Relaxed crystal structures

Ba3Ca3CuSb2 (P-62m), relaxed in r2SCAN:
{"group": "P-62m", "cell": {"a": 8.628, "c": 5.064}, "sites": [["Ca", "3f", 0.2485, 0, 0], ["Ba", "3g", 0.5941, 0, 0.5], ["Cu", "1b", 0, 0, 0.5], ["Sb", "2c", "1/3", "2/3", 0]]}

Ba3Sr3RhSb2 (P-62m), relaxed in r2SCAN:
{"group": "P-62m", "cell": {"a": 8.882, "c": 5.011}, "sites": [["Sr", "3f", 0.2442, 0, 0], ["Ba", "3g", 0.5986, 0, 0.5], ["Rh", "1b", 0, 0, 0.5], ["Sb", "2c", "1/3", "2/3", 0]]}

Ba3Sr3CuSb2 (P-62m), relaxed in revTPSS:
{"group": "P-62m", "cell": {"a": 8.961, "c": 5.055}, "sites": [["Sr", "3f", 0.2514, 0, 0], ["Ba", "3g", 0.5927, 0, 0.5], ["Cu", "1b", 0, 0, 0.5], ["Sb", "2c", "1/3", "2/3", 0]]}

Ba6CuSb2 (P-62m), relaxed in r2SCAN:
{"group": "P-62m", "cell": {"a": 9.222, "c": 5.125}, "sites": [["Ba", "3f", 0.2502, 0, 0], ["Ba", "3g", 0.5758, 0, 0.5], ["Cu", "1b", 0, 0, 0.5], ["Sb", "2c", "1/3", "2/3", 0]]}
